Relaxed structures: P21/m Zn3Mo2O9(001) on Fm-3m AgCl(111)

2 cells of Zn3Mo2O9(001) on 8 of AgCl(111), with [100] along [10-1]; the film is strained by +0.8% and −5.0% in the plane and +2.8% along its normal. The learned potential PET-MAD placed the film on the substrate, for up to three pairs of terminations. DFT then relaxed up to 6 Å on each side of the interface, with the rest of the substrate held and the rest of the film rigid, and the same atoms of each slab alone.

The interface (56 Ag, 56 Cl, 24 Mo, 108 O and 36 Zn atoms), relaxed in r2SCAN+rVV10:
280
Lattice="7.7811 0 0 0 13.4773 0 0 0 60.48" pbc="T T F"
Cl 6.369 1.402 7.714
Cl 4.422 4.773 7.714
Cl 2.479 8.14 7.714
Cl 0.531 11.511 7.714
Ag 4.017 2.293 7.773
Ag 2.071 5.664 7.774
Ag 0.126 9.032 7.773
Ag 5.962 12.402 7.774
Cl 1.953 1.09 8.214
Cl 0.009 4.458 8.214
Cl 5.843 7.829 8.214
Cl 3.899 11.197 8.214
Ag 1.943 3.342 9.671
Ag 5.848 3.361 9.724
Ag 3.904 6.73 9.725
Ag 7.777 6.71 9.671
Ag 1.958 10.099 9.724
Ag 5.834 10.08 9.671
Ag 3.887 13.449 9.671
Ag 0.013 13.469 9.725
Cl 3.911 2.263 11.313
Cl 1.965 5.632 11.313
Cl 0.02 9.001 11.313
Cl 5.855 12.371 11.313
Cl 7.777 2.242 11.396
Cl 5.831 5.611 11.396
Cl 3.886 8.98 11.396
Cl 1.94 12.35 11.396
Ag 1.945 1.123 12.951
Ag 5.836 1.123 12.951
Ag 0 4.492 12.951
Ag 3.891 4.492 12.951
Ag 1.945 7.862 12.951
Ag 5.836 7.862 12.951
Ag 0 11.231 12.951
Ag 3.891 11.231 12.951
Cl 0 0 14.54
Cl 3.891 0 14.54
Cl 1.945 3.369 14.54
Cl 5.836 3.369 14.54
Cl 0 6.739 14.54
Cl 3.891 6.739 14.54
Cl 1.945 10.108 14.54
Cl 5.836 10.108 14.54
Ag 0 2.246 16.128
Ag 3.891 2.246 16.128
Ag 1.945 5.616 16.128
Ag 5.836 5.616 16.128
Ag 0 8.985 16.128
Ag 3.891 8.985 16.128
Ag 1.945 12.354 16.128
Ag 5.836 12.354 16.128
Cl 1.945 1.123 17.716
Cl 5.836 1.123 17.716
Cl 0 4.492 17.716
Cl 3.891 4.492 17.716
Cl 1.945 7.862 17.716
Cl 5.836 7.862 17.716
Cl 0 11.231 17.716
Cl 3.891 11.231 17.716
Ag 0 0 19.305
Ag 3.891 0 19.305
Ag 1.945 3.369 19.305
Ag 5.836 3.369 19.305
Ag 0 6.739 19.305
Ag 3.891 6.739 19.305
Ag 1.945 10.108 19.305
Ag 5.836 10.108 19.305
Cl 0 2.246 20.893
Cl 3.891 2.246 20.893
Cl 1.945 5.616 20.893
Cl 5.836 5.616 20.893
Cl 0 8.985 20.893
Cl 3.891 8.985 20.893
Cl 1.945 12.354 20.893
Cl 5.836 12.354 20.893
Ag 1.945 1.123 22.481
Ag 5.836 1.123 22.481
Ag 0 4.492 22.481
Ag 3.891 4.492 22.481
Ag 1.945 7.862 22.481
Ag 5.836 7.862 22.481
Ag 0 11.231 22.481
Ag 3.891 11.231 22.481
Cl 1.902 3.361 24.022
Cl 1.968 10.082 23.962
Cl 3.885 13.449 23.994
Cl 7.741 13.459 23.978
Cl 3.953 6.729 24.09
Cl 5.858 3.486 24.174
Cl 7.776 6.726 24.18
Cl 5.874 9.988 24.175
Ag 1.907 5.606 25.583
Ag 3.798 2.075 25.699
Ag 7.603 2.347 25.689
Ag 3.812 8.894 25.685
Ag 0.165 9.084 25.72
Ag 1.716 12.207 25.667
Ag 5.936 12.263 25.716
Ag 5.856 5.468 25.803
Cl 1.567 1.036 27.002
Cl 5.742 0.993 27.105
Cl 3.536 4.357 27.106
Cl 3.757 11.187 27.067
Cl 1.918 7.847 27.221
Cl 7.742 11.146 27.5
Ag 5.875 9.496 27.554
Ag 0.217 5.943 27.789
Cl 5.725 6.966 27.831
Ag 1.474 3.453 28.099
Ag 3.655 0.044 28.291
O 3.749 2.24 29.446
Cl 7.169 3.084 29.388
O 4.62 9.435 29.517
O 1.548 5.688 29.756
O 1.92 12.822 29.854
Mo 3.781 2.499 31.136
O 2.288 9.2 31.097
Mo 4.053 9.302 31.111
Mo 0.999 12.67 31.291
Mo 1.014 6.036 31.355
O 7.71 7.48 31.442
O 7.758 11.181 31.4
O 7.672 0.569 31.548
Zn 0.166 2.633 31.461
O 2.103 2.568 31.645
O 4.594 4.047 31.576
Zn 0.48 9.338 31.668
O 4.784 7.821 31.848
O 4.597 1.066 31.929
O 0.033 4.691 31.946
O 4.602 10.762 32.015
Zn 4.29 5.878 32.124
O 2.426 6.2 32.423
Zn 4.092 12.667 32.383
O 2.198 12.617 32.616
Zn 6.347 0.884 33.263
O 7.197 2.535 33.329
Zn 6.377 7.627 33.297
O 7.255 9.296 33.373
Zn 6.388 10.953 33.41
Zn 6.519 4.271 33.547
O 5.622 5.914 33.542
O 5.639 12.655 33.569
O 2.55 2.541 34.694
O 2.551 9.278 34.678
O 0.278 0.543 34.996
Zn 0.61 2.492 34.959
O 0.271 4.489 35.026
O 0.282 7.274 34.968
Zn 0.608 9.268 35.02
O 0.259 11.251 35.007
O 5.05 7.909 35.145
O 5.039 1.164 35.154
O 5.047 3.933 35.154
O 5.05 10.662 35.161
Zn 4.731 5.926 35.315
Zn 4.75 12.663 35.341
O 2.786 5.893 35.517
O 2.796 12.625 35.531
Mo 4.043 2.544 35.62
Mo 4.043 9.283 35.62
Mo 1.048 5.9 35.781
Mo 1.048 12.639 35.781
O 0.493 2.53 36.993
O 0.493 9.269 36.993
O 5.354 5.903 37.168
O 5.354 12.642 37.168
O 3.691 2.536 37.341
O 3.691 9.274 37.341
O 0.768 5.912 37.514
O 0.768 12.651 37.514
Mo 0.214 2.539 38.726
Mo 0.214 9.278 38.726
Mo 5.001 5.895 38.888
Mo 5.001 12.634 38.888
O 6.262 2.515 39.028
O 6.262 9.254 39.028
Zn 4.314 2.526 39.233
Zn 4.314 9.265 39.233
O 4.003 0.533 39.359
O 4.001 4.507 39.357
O 4.003 7.271 39.359
O 4.001 11.246 39.357
O 0.965 1.167 39.542
O 0.994 3.927 39.51
Zn 0.633 5.91 39.494
O 0.965 7.906 39.542
O 0.994 10.665 39.51
Zn 0.633 12.649 39.494
O 6.485 5.934 39.834
O 6.485 12.673 39.834
O 3.408 2.534 41.008
O 3.408 9.272 41.008
Zn 2.595 0.852 41.067
Zn 2.594 4.224 41.062
O 1.775 5.91 41.122
Zn 2.595 7.591 41.067
Zn 2.594 10.963 41.062
O 1.775 12.648 41.122
O 6.482 2.514 42.297
O 6.482 9.252 42.297
O 4.222 0.537 42.589
Zn 4.553 2.531 42.636
O 4.189 4.515 42.618
O 4.222 7.276 42.589
Zn 4.553 9.27 42.636
O 4.189 11.254 42.618
O 1.186 1.167 42.774
O 1.183 3.933 42.774
O 1.186 7.905 42.774
O 1.183 10.671 42.774
Zn 0.871 5.914 42.899
Zn 0.871 12.652 42.899
O 6.705 5.919 43.101
O 6.705 12.657 43.101
Mo 0.186 2.544 43.243
Mo 0.186 9.283 43.243
Mo 4.972 5.9 43.404
Mo 4.972 12.639 43.404
O 4.417 2.53 44.616
O 4.417 9.269 44.616
O 1.497 5.903 44.79
O 1.497 12.642 44.79
O 7.615 2.536 44.964
O 7.615 9.274 44.964
O 4.692 5.912 45.136
O 4.692 12.651 45.136
Mo 4.138 2.539 46.348
Mo 4.138 9.278 46.348
Mo 1.144 5.895 46.51
Mo 1.144 12.634 46.51
O 2.405 2.515 46.651
O 2.405 9.254 46.651
Zn 0.438 2.524 46.807
Zn 0.438 9.262 46.807
O 0.145 0.535 46.98
O 0.149 4.514 46.975
O 0.145 7.274 46.98
O 0.149 11.253 46.975
O 4.913 1.162 47.139
O 4.902 3.926 47.137
Zn 4.584 5.916 47.103
O 4.913 7.901 47.139
O 4.902 10.665 47.137
Zn 4.584 12.654 47.103
O 2.64 5.9 47.449
O 2.64 12.639 47.449
O 7.332 2.533 48.575
O 7.332 9.272 48.575
O 5.712 5.905 48.744
O 5.712 12.644 48.744
Zn 6.591 0.828 48.826
Zn 6.565 4.23 48.804
Zn 6.591 7.566 48.826
Zn 6.565 10.969 48.804
O 2.909 2.531 49.785
O 2.909 9.269 49.785
Zn 1.02 2.541 49.861
Zn 1.02 9.279 49.861
O 0.519 0.647 50.223
O 0.518 4.43 50.218
O 0.519 7.386 50.223
O 0.518 11.169 50.218
Zn 4.687 5.904 50.411
Zn 4.687 12.643 50.411
O 5.29 1.054 50.627
O 5.285 4.014 50.619
O 5.29 7.792 50.627
O 5.285 10.752 50.619
Mo 4.282 2.533 50.925
Mo 4.282 9.272 50.925
Mo 1.15 5.905 51.065
O 2.93 5.902 51.086
Mo 1.15 12.644 51.065
O 2.93 12.64 51.086
O 3.67 2.537 52.495
O 3.67 9.276 52.495
O 0.562 5.905 52.642
O 0.562 12.644 52.642

The strained slab of P21/m Zn3Mo2O9(001) alone (24 Mo, 108 O and 36 Zn atoms), relaxed in r2SCAN+rVV10:
168
Lattice="7.7811 0 0 0 13.4773 0 0 0 38.4" pbc="T T F"
O 4.511 2.416 7.614
O 4.512 9.155 7.614
O 1.446 5.78 7.77
O 1.446 12.519 7.771
O 2.18 2.411 9.2
Mo 3.959 2.411 9.204
O 2.18 9.15 9.2
Mo 3.959 9.15 9.204
Mo 0.835 5.781 9.34
Mo 0.835 12.519 9.34
O 7.608 0.52 9.648
O 7.608 7.258 9.648
O 7.608 4.304 9.651
O 7.608 11.043 9.65
Zn 0.418 2.413 9.857
Zn 0.418 9.151 9.857
O 4.603 0.933 10.038
O 4.602 3.885 10.045
O 4.603 7.672 10.038
O 4.602 10.623 10.045
Zn 4.095 5.779 10.42
Zn 4.095 12.518 10.42
O 2.208 5.781 10.482
O 2.208 12.519 10.482
Zn 6.317 0.743 11.451
O 7.176 2.411 11.525
Zn 6.318 4.08 11.464
Zn 6.317 7.482 11.451
O 7.176 9.149 11.525
Zn 6.318 10.819 11.464
O 5.567 5.782 11.693
O 5.567 12.521 11.693
O 2.475 2.42 12.811
O 2.475 9.158 12.811
O 0.21 0.42 13.12
O 0.196 4.391 13.131
O 0.21 7.159 13.12
O 0.197 11.129 13.131
Zn 0.532 2.406 13.163
Zn 0.532 9.144 13.163
O 4.968 1.037 13.283
O 4.977 3.793 13.287
O 4.968 7.775 13.283
O 4.977 10.531 13.287
Zn 4.678 5.785 13.464
Zn 4.678 12.524 13.464
O 2.717 5.767 13.63
O 2.717 12.506 13.63
Mo 3.969 2.418 13.754
Mo 3.969 9.156 13.754
Mo 0.974 5.774 13.915
Mo 0.974 12.513 13.915
O 0.419 2.404 15.127
O 0.419 9.143 15.127
O 5.28 5.777 15.302
O 5.28 12.516 15.302
O 3.617 2.409 15.475
O 3.617 9.148 15.475
O 0.694 5.786 15.648
O 0.694 12.525 15.648
Mo 0.14 2.413 16.86
Mo 0.14 9.152 16.86
Mo 4.928 5.769 17.021
Mo 4.928 12.508 17.021
O 6.188 2.389 17.162
O 6.188 9.128 17.162
Zn 4.24 2.4 17.367
Zn 4.24 9.138 17.367
O 3.93 0.407 17.492
O 3.927 4.381 17.491
O 3.93 7.145 17.492
O 3.927 11.12 17.491
O 0.92 3.8 17.644
Zn 0.56 5.784 17.628
O 0.92 10.539 17.644
Zn 0.56 12.523 17.628
O 0.891 1.041 17.676
O 0.891 7.779 17.676
O 6.412 5.808 17.968
O 6.412 12.546 17.968
O 3.334 2.407 19.142
O 3.334 9.146 19.142
Zn 2.521 0.726 19.201
Zn 2.52 4.098 19.196
Zn 2.521 7.464 19.201
Zn 2.52 10.836 19.196
O 1.701 5.784 19.256
O 1.701 12.522 19.256
O 6.409 2.387 20.431
O 6.409 9.126 20.431
O 4.148 0.411 20.723
O 4.148 7.149 20.723
Zn 4.479 2.405 20.77
O 4.115 4.389 20.752
Zn 4.479 9.143 20.77
O 4.115 11.128 20.752
O 1.112 1.04 20.908
O 1.109 3.806 20.908
O 1.112 7.779 20.908
O 1.109 10.545 20.908
Zn 0.797 5.787 21.033
Zn 0.797 12.526 21.033
O 6.631 5.792 21.235
O 6.631 12.531 21.235
Mo 0.112 2.418 21.377
Mo 0.112 9.156 21.377
Mo 4.898 5.774 21.537
Mo 4.898 12.513 21.537
O 4.343 2.404 22.75
O 4.343 9.143 22.75
O 1.423 5.777 22.924
O 1.423 12.516 22.924
O 7.541 2.409 23.098
O 7.541 9.148 23.098
O 4.618 5.786 23.27
O 4.618 12.525 23.27
Mo 4.064 2.413 24.482
Mo 4.064 9.152 24.482
Mo 1.071 5.769 24.644
Mo 1.071 12.508 24.644
O 2.331 2.389 24.785
O 2.331 9.128 24.785
Zn 0.364 2.398 24.941
Zn 0.364 9.136 24.941
O 0.071 0.409 25.114
O 0.075 4.388 25.109
O 0.071 7.148 25.114
O 0.075 11.127 25.109
Zn 4.51 5.79 25.237
Zn 4.51 12.528 25.237
O 4.839 1.036 25.273
O 4.828 3.8 25.271
O 4.839 7.774 25.273
O 4.828 10.539 25.271
O 2.566 5.774 25.583
O 2.566 12.513 25.583
O 7.258 2.407 26.709
O 7.258 9.146 26.709
Zn 6.491 4.104 26.938
O 5.638 5.779 26.878
Zn 6.491 10.843 26.938
O 5.638 12.518 26.878
Zn 6.517 0.702 26.96
Zn 6.517 7.44 26.96
O 2.835 2.405 27.919
O 2.835 9.143 27.919
Zn 0.947 2.414 27.995
Zn 0.947 9.153 27.995
O 0.446 0.521 28.357
O 0.444 4.304 28.352
O 0.446 7.26 28.357
O 0.444 11.042 28.352
Zn 4.613 5.778 28.545
Zn 4.613 12.516 28.545
O 5.216 0.928 28.761
O 5.211 3.888 28.753
O 5.216 7.666 28.761
O 5.211 10.626 28.753
Mo 4.208 2.407 29.058
Mo 4.208 9.146 29.058
Mo 1.076 5.779 29.199
O 2.856 5.776 29.22
Mo 1.076 12.517 29.199
O 2.856 12.514 29.22
O 3.597 2.411 30.629
O 3.597 9.149 30.629
O 0.488 5.779 30.776
O 0.488 12.518 30.776
